Crystal record: CsAgPdO2 (C2/m)

This crystal was modelled from Rb2PdO2 (Immm; itself a constructed crystal) by replacing 50% of the Rb by K in an ordered pattern, then replacing Rb by Cs, then replacing K by Ag.

Method
Our DFT code relaxed the cell in PBEsol, with our DFT code's soft PAW datasets, plane waves to 420 eV, Gaussian smearing of 0.1 eV. That geometry also served for the hybrid HSE06 (VASP). A copy was also relaxed with mBEEF (VASP).

Computing times, on virtual CPUs of a shared AMD EPYC server
Method | k-points | One run
PBEsol (our DFT code) | 6×6×5 | 51 s on 1 CPU
mBEEF (VASP) | 6×6×5 | not given
HSE06 (VASP) | 3×3×3 | not given
One run is the wall time to compute the 10-atom cell from scratch, at fixed geometry with those k-points, plus any analysis of its bands, orbitals and charges, which differs between methods.

The cell's proportions changed by 53% as it relaxed. A machine-learned potential finds that this structure, once disturbed, distorts and gains at least 169 meV per atom. mBEEF is a meta-GGA that was fitted to molecules, solids and adsorption together. mBEEF typically makes a semiconductor's gap 0.5 eV too narrow.

Properties
Band gap (eV): PBEsol gives 0.06, HSE06 gives 1.34, mBEEF gives 0.31
Formation energy (eV/atom): PBEsol gives −0.462, mBEEF gives −0.598
Volume per atom (Å³): PBEsol gives 17.06, mBEEF gives 18.81
Highest phonon at Γ (cm⁻¹): PBEsol gives 529

LDA in the program VASP has no result, as its relaxation didn't settle in 14 steps. Local-orbital LDA in the program SIESTA has no result, as its relaxation didn't settle in 14 steps.

Stability
At 0 K, PBEsol finds it unstable, with imaginary vibration at the zone centre (down to 25i cm⁻¹).

Structure
The crystal is monoclinic (C2/m). Its primitive cell in POSCAR format:
CsAgPdO2
1.0
0.5406 3.0854 -4.519
0.5406 -3.0854 -4.519
-5.9626 0 -1.2832
O Ag Cs Pd
4 2 2 2
Direct
0.2062 0.7938 0.5
0.2224 0.7776 0
0.7938 0.2062 0.5
0.7776 0.2224 0
0.6525 0.6525 0.8285
0.3475 0.3475 0.1715
0.6974 0.6974 0.3074
0.3026 0.3026 0.6926
0.9694 0.9694 0.7542
0.0306 0.0306 0.2458